Relaxed structures: P63/mmc Tb(0001) on Pmmn Cu3Al(001)

9 cells of Tb(0001) on 5 of Cu3Al(001), with [5-4-10] along [2-10]; the film is strained by +3.3% and +0.0% in the plane and −1.1% along its normal. The learned potential PET-MAD placed the film on the substrate, for up to three pairs of terminations. DFT then relaxed up to 6 Å on each side of the interface, with the rest of the substrate held and the rest of the film rigid, and the same atoms of each slab alone.

The interface (Al30Cu90Tb45), relaxed in r2SCAN+rVV10:
165
Lattice="-8.3503 5.0961 0 -4.1751 -10.1922 0 0 0 38.4" pbc="T T F"
Cu -10.44 -6.362 6.64
Cu -6.265 -6.362 6.64
Cu -10.44 -3.832 6.64
Cu -6.264 -3.832 6.64
Cu -2.089 -3.832 6.64
Cu -10.44 -1.266 6.64
Cu -6.265 -1.266 6.64
Cu -2.09 -1.266 6.64
Cu -6.264 1.264 6.64
Cu -2.089 1.264 6.64
Al -4.176 -7.644 7.162
Cu -8.35 -5.098 7.242
Cu -4.175 -5.098 7.242
Al -8.351 -2.547 7.162
Al -4.176 -2.548 7.162
Cu -8.35 -0.002 7.242
Cu -4.175 -0.002 7.242
Cu 0 -0.002 7.242
Al -8.351 2.549 7.162
Al -4.176 2.549 7.162
Cu -6.263 -7.645 8.798
Al -10.436 -5.096 8.783
Al -6.261 -5.096 8.783
Cu -10.438 -2.549 8.798
Cu -6.263 -2.549 8.798
Cu -2.087 -2.549 8.798
Al -10.436 0 8.783
Al -6.261 0 8.783
Al -2.086 0 8.783
Cu -6.263 2.547 8.798
Cu -4.175 -8.911 9.488
Cu -8.351 -6.378 9.489
Cu -4.176 -6.378 9.489
Cu -8.35 -3.815 9.488
Cu -4.175 -3.815 9.488
Cu -8.351 -1.282 9.489
Cu -4.176 -1.281 9.489
Cu -8.35 1.281 9.488
Cu -4.175 1.281 9.488
Cu -8.351 3.815 9.489
Cu -6.263 -8.916 10.969
Cu -6.263 -6.373 10.967
Cu -10.438 -3.82 10.969
Cu -6.263 -3.82 10.969
Cu -2.087 -3.82 10.969
Cu -10.438 -1.277 10.967
Cu -6.263 -1.277 10.967
Cu -2.088 -1.277 10.967
Cu -6.263 1.276 10.969
Cu -6.263 3.819 10.967
Al -4.175 -7.644 11.71
Cu -8.35 -5.096 11.697
Cu -4.175 -5.096 11.697
Al -8.35 -2.548 11.71
Al -4.175 -2.548 11.71
Cu -8.35 0 11.697
Cu -4.175 0 11.697
Cu 0 0 11.697
Al -8.35 2.548 11.71
Al -4.175 2.548 11.71
Cu -6.263 -7.644 13.176
Al -10.438 -5.096 13.163
Al -6.263 -5.096 13.163
Al -2.088 -5.096 13.163
Cu -10.438 -2.548 13.176
Cu -6.263 -2.548 13.176
Cu -2.088 -2.548 13.176
Al -6.263 0 13.163
Al -2.088 0 13.163
Cu -6.263 2.548 13.176
Cu -4.186 -8.929 13.924
Cu -8.349 -6.381 13.929
Cu -4.17 -6.372 13.914
Cu -8.352 -3.831 13.91
Cu -4.171 -3.82 13.924
Cu -8.352 -1.26 13.918
Cu -4.181 -1.258 13.94
Cu -8.343 1.273 13.944
Cu -4.178 1.265 13.948
Cu -8.354 3.823 13.941
Cu -6.253 -6.382 15.405
Cu -10.462 -3.819 15.398
Cu -6.268 -3.827 15.409
Cu -2.074 -3.83 15.411
Cu -10.433 -1.273 15.43
Cu -6.269 -1.264 15.422
Cu -2.098 -1.267 15.402
Cu -6.257 1.262 15.412
Cu -2.11 1.27 15.409
Cu -6.264 3.815 15.39
Al -4.179 -7.672 16.102
Cu -8.371 -5.097 16.072
Cu -4.164 -5.082 16.066
Al -8.364 -2.569 16.07
Al -4.172 -2.553 16.119
Cu -8.346 0.015 16.123
Cu -0.046 -0.002 16.131
Cu -4.198 -0.003 16.177
Al -4.168 2.539 16.167
Al -8.333 2.552 16.164
Al -10.518 -5.098 17.61
Cu -2.054 -2.542 17.611
Cu -6.275 2.53 17.632
Cu -6.303 -7.67 17.73
Al -6.311 -5.122 17.654
Cu -6.221 -2.531 17.675
Al -2.12 0.011 17.711
Cu -10.44 -2.546 17.774
Al -10.43 -0.013 17.773
Al -6.248 0.012 17.809
Cu -4.282 -6.353 18.154
Cu -8.331 -1.331 18.171
Cu -8.504 -6.295 18.311
Cu -8.289 -3.807 18.296
Cu -4.122 -1.352 18.337
Cu -4.141 -8.86 18.366
Cu -4.147 -3.856 18.357
Cu -8.359 1.259 18.427
Cu -4.183 1.314 18.45
Cu -8.382 3.832 18.419
Tb -6.082 -3.56 20.436
Tb -2.193 -2.994 20.431
Tb -7.208 -7.036 20.531
Tb -9.884 -4.189 20.5
Tb -6.726 2.585 20.46
Tb -3.61 -6.409 20.665
Tb -8.322 -0.786 20.721
Tb -0.994 0.306 20.671
Tb -4.609 -0.287 20.759
Tb -7.713 -4.851 23.349
Tb -3.995 -4.25 23.339
Tb -5.348 -7.692 23.409
Tb -11.41 -5.455 23.394
Tb -10.024 -2.041 23.402
Tb -6.323 -1.474 23.419
Tb -2.588 -0.927 23.44
Tb -8.609 1.386 23.375
Tb -4.864 1.941 23.404
Tb -7.399 -6.978 26.15
Tb -3.688 -6.412 26.15
Tb -9.719 -4.147 26.15
Tb -6.008 -3.58 26.15
Tb -2.296 -3.014 26.15
Tb -8.327 -0.749 26.15
Tb -4.616 -0.183 26.15
Tb -0.905 0.383 26.15
Tb -6.935 2.648 26.15
Tb -5.393 -7.701 28.979
Tb -11.423 -5.436 28.979
Tb -7.712 -4.87 28.979
Tb -4.001 -4.304 28.979
Tb -10.032 -2.039 28.979
Tb -6.321 -1.472 28.979
Tb -2.609 -0.906 28.979
Tb -8.64 1.359 28.979
Tb -4.929 1.925 28.979
Tb -7.4 -6.994 31.682
Tb -3.689 -6.428 31.682
Tb -9.719 -4.163 31.682
Tb -6.008 -3.597 31.682
Tb -2.297 -3.03 31.682
Tb -8.328 -0.766 31.682
Tb -4.616 -0.199 31.682
Tb -0.905 0.367 31.682
Tb -6.936 2.632 31.682

The strained slab of P63/mmc Tb(0001) alone (Tb45), relaxed in r2SCAN+rVV10:
45
Lattice="-8.3503 5.0961 0 -4.1751 -10.1922 0 0 0 25.6" pbc="T T F"
Tb -7.415 -6.988 7.266
Tb -3.704 -6.423 7.268
Tb -9.733 -4.158 7.267
Tb -6.022 -3.591 7.268
Tb -2.311 -3.024 7.267
Tb -8.342 -0.761 7.268
Tb -4.63 -0.196 7.268
Tb -0.919 0.372 7.268
Tb -6.951 2.638 7.265
Tb -5.409 -7.694 9.975
Tb -11.437 -5.428 9.976
Tb -7.725 -4.862 9.977
Tb -4.015 -4.296 9.976
Tb -10.047 -2.032 9.975
Tb -6.335 -1.466 9.975
Tb -2.623 -0.899 9.976
Tb -8.655 1.367 9.976
Tb -4.945 1.933 9.975
Tb -7.413 -6.968 12.803
Tb -3.702 -6.402 12.803
Tb -9.733 -4.137 12.803
Tb -6.022 -3.571 12.803
Tb -2.31 -3.005 12.803
Tb -8.341 -0.74 12.803
Tb -4.63 -0.174 12.803
Tb -0.919 0.393 12.803
Tb -6.949 2.658 12.803
Tb -5.407 -7.691 15.632
Tb -11.437 -5.427 15.632
Tb -7.726 -4.86 15.632
Tb -4.015 -4.294 15.632
Tb -10.046 -2.029 15.632
Tb -6.335 -1.463 15.632
Tb -2.623 -0.897 15.632
Tb -8.654 1.368 15.632
Tb -4.943 1.934 15.632
Tb -7.414 -6.985 18.335
Tb -3.703 -6.418 18.335
Tb -9.733 -4.153 18.335
Tb -6.022 -3.587 18.335
Tb -2.311 -3.021 18.335
Tb -8.342 -0.756 18.335
Tb -4.63 -0.19 18.335
Tb -0.919 0.377 18.335
Tb -6.95 2.641 18.335

The interface (Al30Cu90Tb45), relaxed in r2SCAN+rVV10:
165
Lattice="-8.3503 5.0961 0 -4.1751 -10.1922 0 0 0 38.4" pbc="T T F"
Al -10.438 -5.098 6.618
Al -6.263 -5.098 6.618
Al -2.088 -5.098 6.618
Al -6.263 -0.002 6.618
Al -2.088 -0.002 6.618
Cu -6.261 -7.647 6.663
Cu -10.436 -2.551 6.663
Cu -6.261 -2.551 6.663
Cu -2.086 -2.551 6.663
Cu -6.261 2.546 6.663
Cu -4.175 -8.917 7.263
Cu -8.349 -6.378 7.264
Cu -4.174 -6.378 7.264
Cu -8.35 -3.821 7.263
Cu -4.175 -3.821 7.263
Cu -8.349 -1.282 7.264
Cu -4.174 -1.282 7.264
Cu -8.35 1.275 7.263
Cu -4.175 1.275 7.263
Cu -8.349 3.814 7.264
Cu -6.262 -6.372 8.809
Cu -10.439 -3.823 8.809
Cu -6.264 -3.823 8.809
Cu -2.089 -3.823 8.809
Cu -10.438 -1.275 8.809
Cu -6.262 -1.275 8.809
Cu -2.087 -1.275 8.809
Cu -6.264 1.273 8.809
Cu -2.089 1.273 8.809
Cu -6.262 3.821 8.809
Al -4.176 -7.644 9.518
Cu -8.351 -5.097 9.495
Cu -4.176 -5.097 9.495
Al -8.351 -2.548 9.518
Al -4.176 -2.548 9.518
Cu -8.351 -0.001 9.495
Cu -4.176 -0.001 9.495
Cu 0 -0.001 9.495
Al -8.351 2.548 9.518
Al -4.176 2.548 9.518
Cu -6.263 -7.646 11
Al -10.438 -5.096 11.003
Al -6.263 -5.096 11.003
Al -2.088 -5.096 11.003
Cu -10.438 -2.55 11
Cu -6.263 -2.55 11
Cu -2.087 -2.55 11
Al -6.263 0 11.003
Al -2.088 0 11.003
Cu -6.263 2.546 11
Cu -4.175 -8.922 11.735
Cu -8.35 -6.366 11.735
Cu -4.175 -6.366 11.735
Cu -8.35 -3.826 11.735
Cu -4.175 -3.826 11.735
Cu -8.35 -1.27 11.735
Cu -4.175 -1.27 11.735
Cu -8.35 1.27 11.735
Cu -4.175 1.27 11.735
Cu -8.35 3.826 11.735
Cu -6.263 -8.914 13.184
Cu -6.263 -6.374 13.184
Cu -10.438 -3.818 13.184
Cu -6.263 -3.818 13.184
Cu -2.088 -3.818 13.184
Cu -10.438 -1.278 13.184
Cu -6.263 -1.278 13.184
Cu -2.088 -1.278 13.184
Cu -6.263 1.278 13.184
Cu -6.263 3.818 13.184
Cu -4.181 -10.18 13.922
Al -8.349 -7.63 13.926
Cu -8.357 -5.087 13.936
Cu -4.175 -5.104 13.933
Al -4.178 -2.563 13.927
Cu -8.343 -0.013 13.924
Cu -4.175 -0.001 13.906
Al -8.35 2.547 13.918
Al -4.172 -7.64 13.954
Al -8.356 -2.554 13.958
Al -10.448 -5.082 15.449
Al -6.271 -5.094 15.415
Al -10.436 -0.012 15.432
Cu -6.25 -7.646 15.45
Cu -10.441 -2.553 15.464
Cu -2.097 -2.552 15.468
Cu -6.282 -2.547 15.458
Al -6.258 -0.005 15.461
Al -2.092 0.006 15.462
Cu -6.261 2.551 15.466
Cu -4.187 -8.91 16.147
Cu -8.344 -6.357 16.137
Cu -4.198 -3.843 16.142
Cu -4.178 -1.297 16.058
Cu -8.348 1.275 16.081
Cu -4.173 1.301 16.06
Cu -8.358 3.815 16.074
Cu -4.166 -6.356 16.18
Cu -8.376 -3.836 16.192
Cu -8.346 -1.279 16.152
Cu -6.249 -6.374 17.64
Cu -10.382 -6.353 17.701
Cu -6.287 -3.82 17.664
Cu -2.157 -3.837 17.679
Cu -10.493 -1.292 17.715
Cu -10.41 -3.81 17.786
Cu -6.306 -1.267 17.807
Cu -2.07 -1.248 17.789
Cu -6.305 1.252 17.771
Cu -2.081 1.255 17.81
Cu -4.211 0.001 18.06
Cu -12.423 -5.156 18.185
Cu -8.502 0.058 18.211
Al -4.162 -2.496 18.267
Al -8.352 2.548 18.259
Al -4.194 2.492 18.292
Al -4.222 -7.681 18.358
Cu -8.261 -5.155 18.409
Cu -4.261 -5.051 18.442
Al -8.351 -2.514 18.366
Tb -6.589 -6.767 20.526
Tb -1.975 -2.887 20.538
Tb -6.325 2.846 20.536
Tb -2.877 -6.22 20.587
Tb -5.811 -3.428 20.563
Tb -7.656 -0.45 20.641
Tb -4.647 -9.817 20.697
Tb -9.407 -4.113 20.683
Tb -4.065 -0.034 20.656
Tb -4.793 -7.529 23.393
Tb -7.224 -4.729 23.444
Tb -3.549 -4.142 23.401
Tb -9.424 -1.841 23.422
Tb -5.777 -1.267 23.423
Tb -2.119 -0.722 23.438
Tb -8.155 1.585 23.381
Tb -4.378 2.129 23.365
Tb -10.921 -5.274 23.466
Tb -4.57 -9.632 26.186
Tb -6.89 -6.801 26.186
Tb -3.178 -6.235 26.186
Tb -9.209 -3.97 26.186
Tb -5.498 -3.403 26.186
Tb -1.787 -2.837 26.186
Tb -7.817 -0.572 26.186
Tb -4.106 -0.006 26.186
Tb -6.426 2.825 26.186
Tb -4.883 -7.524 29.015
Tb -10.914 -5.259 29.015
Tb -7.203 -4.693 29.015
Tb -3.491 -4.127 29.015
Tb -9.522 -1.862 29.015
Tb -5.811 -1.295 29.015
Tb -2.1 -0.729 29.015
Tb -8.13 1.536 29.015
Tb -4.419 2.102 29.015
Tb -4.571 -9.648 31.718
Tb -6.89 -6.817 31.718
Tb -3.179 -6.251 31.718
Tb -9.21 -3.986 31.718
Tb -5.498 -3.42 31.718
Tb -1.787 -2.853 31.718
Tb -7.818 -0.588 31.718
Tb -4.107 -0.022 31.718
Tb -6.426 2.809 31.718
